Relaxed structures from a DFT study of the reaction SiH3CH3(g) → SiH2CH3* + H* (dissociative adsorption) at two bonded surface atoms (bare Ge and bare Ge) on otherwise H-covered Ge(110)

They can include metastable forms and reference structures, such as a clean host or a free molecule. Learned potentials proposed many of the starting structures, and made any amorphous part.

A slab (CGe60H28Si), relaxed in r2SCAN+rVV10 with the first 24 atoms held:
90
Lattice="12.0007 0 0 0 11.3144 0 0 0 27.5" pbc="T T F"
H 0 0.889 6
H 4 0.889 6
H 8.001 0.889 6
H 2 3.354 6
H 6 3.354 6
H 10.001 3.354 6
H 0 6.546 6
H 4 6.546 6
H 8.001 6.546 6
H 2 9.011 6
H 6 9.011 6
H 10.001 9.011 6
Ge 0 0 7.257
Ge 4 0 7.257
Ge 8.001 0 7.257
Ge 2 4.243 7.257
Ge 6 4.243 7.257
Ge 10.001 4.243 7.257
Ge 0 5.657 7.257
Ge 4 5.657 7.257
Ge 8.001 5.657 7.257
Ge 2 9.9 7.257
Ge 6 9.9 7.257
Ge 10.001 9.9 7.257
Ge 4.005 1.413 9.236
Ge 7.994 1.412 9.24
Ge 11.998 1.414 9.236
Ge 2 2.818 9.226
Ge 6 2.832 9.237
Ge 9.997 2.826 9.237
Ge 0.001 7.077 9.233
Ge 4.002 7.071 9.244
Ge 8.001 7.073 9.236
Ge 2.004 8.485 9.237
Ge 6.001 8.483 9.236
Ge 10 8.488 9.237
Ge 0.008 0 11.229
Ge 5.996 4.245 11.229
Ge 9.997 4.249 11.223
Ge 2.008 4.257 11.2
Ge 0 5.663 11.225
Ge 7.995 5.662 11.229
Ge 2.007 9.896 11.232
Ge 5.995 9.876 11.241
Ge 9.999 9.907 11.228
Ge 4.008 11.308 11.224
Ge 7.99 11.312 11.238
Ge 4.004 5.673 11.254
Ge 4.033 1.415 13.208
Ge 7.989 1.426 13.225
Ge 11.997 1.425 13.219
Ge 2.022 2.809 13.187
Ge 9.998 2.83 13.211
Ge 6.004 2.866 13.241
Ge 0 7.101 13.204
Ge 7.994 7.06 13.233
Ge 5.97 8.445 13.235
Ge 2.021 8.485 13.229
Ge 9.981 8.489 13.215
Ge 3.968 6.991 13.326
Ge 2.193 4.538 14.906
Ge 5.917 4.324 15.199
Ge 10.012 4.253 15.182
Ge 0.02 5.633 15.163
Ge 7.992 5.617 15.197
Ge 1.999 9.929 15.199
Ge 5.999 9.902 15.189
Ge 9.993 9.919 15.184
Ge 4.01 11.303 15.183
Ge 7.992 11.3 15.189
Ge 11.993 11.304 15.184
Ge 4.07 5.95 15.635
H 2.007 3.124 16.333
H 4.035 0.898 16.431
H 11.958 0.893 16.435
H 6.036 3.365 16.412
H 10.047 3.357 16.437
H 0.076 6.522 16.423
H 8.034 6.535 16.437
H 10.007 9.028 16.442
H 7.989 0.868 16.452
H 1.997 9.045 16.461
H 5.996 9.034 16.462
Si 1.874 2.94 17.848
H 1.94 1.477 18.065
H 0.526 3.457 18.183
H 4.218 3.51 18.337
H 3.18 4.93 18.503
C 3.246 3.857 18.693
H 3.198 3.694 19.771

A slab (CGe60H28Si), relaxed in r2SCAN+rVV10 with the first 24 atoms held:
90
Lattice="12.0007 0 0 0 11.3144 0 0 0 27.5" pbc="T T F"
H 0 0.889 6
H 4 0.889 6
H 8.001 0.889 6
H 2 3.354 6
H 6 3.354 6
H 10.001 3.354 6
H 0 6.546 6
H 4 6.546 6
H 8.001 6.546 6
H 2 9.011 6
H 6 9.011 6
H 10.001 9.011 6
Ge 0 0 7.257
Ge 4 0 7.257
Ge 8.001 0 7.257
Ge 2 4.243 7.257
Ge 6 4.243 7.257
Ge 10.001 4.243 7.257
Ge 0 5.657 7.257
Ge 4 5.657 7.257
Ge 8.001 5.657 7.257
Ge 2 9.9 7.257
Ge 6 9.9 7.257
Ge 10.001 9.9 7.257
Ge 4.005 1.414 9.236
Ge 7.994 1.412 9.24
Ge 11.998 1.415 9.236
Ge 2 2.819 9.228
Ge 6 2.832 9.237
Ge 9.997 2.826 9.237
Ge 0.001 7.077 9.232
Ge 4.002 7.07 9.246
Ge 8.001 7.073 9.237
Ge 2.004 8.484 9.236
Ge 6 8.483 9.236
Ge 10 8.487 9.237
Ge 7.989 -0.001 11.238
Ge 5.996 4.244 11.228
Ge 9.996 4.248 11.224
Ge 2.009 4.257 11.204
Ge 7.994 5.662 11.23
Ge 11.999 5.662 11.222
Ge 2.009 9.895 11.231
Ge 5.995 9.876 11.243
Ge 9.997 9.909 11.225
Ge 0.008 11.313 11.226
Ge 4.008 11.308 11.224
Ge 4.005 5.673 11.258
Ge 4.034 1.416 13.21
Ge 7.989 1.426 13.225
Ge 11.996 1.423 13.215
Ge 2.021 2.806 13.189
Ge 9.999 2.83 13.213
Ge 6.005 2.867 13.242
Ge 7.994 7.062 13.234
Ge 11.997 7.104 13.195
Ge 5.969 8.448 13.239
Ge 2.023 8.477 13.222
Ge 9.98 8.491 13.212
Ge 3.973 6.988 13.335
Ge 2.186 4.541 14.903
Ge 5.921 4.318 15.203
Ge 10.015 4.259 15.181
Ge 0.019 5.644 15.155
Ge 7.991 5.618 15.197
Ge 1.997 9.919 15.189
Ge 5.998 9.905 15.195
Ge 9.991 9.918 15.183
Ge 4.002 11.3 15.182
Ge 7.992 11.303 15.19
Ge 11.994 11.299 15.176
Ge 4.07 5.941 15.646
H 4.005 0.894 16.434
H 11.977 0.889 16.425
H 1.939 3.167 16.356
H 6.055 3.357 16.409
H 10.062 3.368 16.441
H 0.077 6.533 16.413
H 8.035 6.536 16.437
H 10.007 9.027 16.441
H 7.993 0.872 16.453
H 1.994 9.04 16.455
H 5.995 9.036 16.467
Si 2.306 3.287 17.842
H 3.781 3.388 17.879
H 2.052 0.876 18.324
H 1.682 4.551 18.296
H 0.559 1.756 18.686
C 1.647 1.799 18.742
H 1.936 1.856 19.794

A slab (CGe60H28Si), relaxed in r2SCAN+rVV10 with the first 24 atoms held:
90
Lattice="12.0007 0 0 0 11.3144 0 0 0 27.5" pbc="T T F"
H 0 0.889 6
H 4 0.889 6
H 8.001 0.889 6
H 2 3.354 6
H 6 3.354 6
H 10.001 3.354 6
H 0 6.546 6
H 4 6.546 6
H 8.001 6.546 6
H 2 9.011 6
H 6 9.011 6
H 10.001 9.011 6
Ge 0 0 7.257
Ge 4 0 7.257
Ge 8.001 0 7.257
Ge 2 4.243 7.257
Ge 6 4.243 7.257
Ge 10.001 4.243 7.257
Ge 0 5.657 7.257
Ge 4 5.657 7.257
Ge 8.001 5.657 7.257
Ge 2 9.9 7.257
Ge 6 9.9 7.257
Ge 10.001 9.9 7.257
Ge 4.007 1.414 9.235
Ge 7.991 1.411 9.241
Ge 11.996 1.415 9.236
Ge 1.999 2.816 9.227
Ge 5.999 2.834 9.238
Ge 9.995 2.826 9.238
Ge 0.002 7.079 9.228
Ge 4.003 7.074 9.241
Ge 8.003 7.074 9.237
Ge 2.004 8.487 9.237
Ge 6.003 8.486 9.24
Ge 10.001 8.491 9.239
Ge 0.013 0.012 11.235
Ge 4.012 0.003 11.229
Ge 7.99 0.003 11.244
Ge 5.999 4.244 11.231
Ge 9.998 4.248 11.224
Ge 2.007 4.256 11.203
Ge -0.001 5.664 11.217
Ge 4.004 5.667 11.246
Ge 7.996 5.662 11.229
Ge 2.012 9.907 11.225
Ge 10.001 9.919 11.224
Ge 5.992 9.875 11.25
Ge 0.006 1.434 13.234
Ge 4.039 1.421 13.219
Ge 7.997 1.431 13.233
Ge 2.036 2.829 13.225
Ge 10.009 2.838 13.219
Ge 6.012 2.87 13.248
Ge 7.993 7.058 13.235
Ge 11.987 7.12 13.176
Ge 2.006 8.496 13.217
Ge 9.968 8.5 13.206
Ge 3.94 6.993 13.309
Ge 5.967 8.442 13.253
Ge 2.244 4.645 14.842
Ge 0.056 5.669 15.145
Ge 5.947 4.328 15.205
Ge 10.052 4.273 15.182
Ge 8.022 5.622 15.203
Ge 1.996 9.923 15.193
Ge 5.993 9.907 15.204
Ge 9.991 9.914 15.182
Ge 4 11.304 15.19
Ge 7.993 11.299 15.194
Ge 11.99 11.296 15.189
Ge 4.11 5.967 15.661
H 4.003 0.902 16.434
H 11.96 0.866 16.447
H 6.057 3.376 16.419
H 10.102 3.385 16.442
H 8.054 6.548 16.437
H 0.1 6.582 16.385
H 1.998 9.028 16.445
H 10.002 9.014 16.432
H 7.996 0.867 16.458
H 5.998 9.04 16.477
H 1.709 2.81 16.868
C 1.57 2.752 17.953
H 0.496 2.798 18.146
H 1.933 1.772 18.268
H 3.92 4.11 18.502
H 1.914 5.449 18.48
Si 2.475 4.124 18.847
H 2.338 3.943 20.315
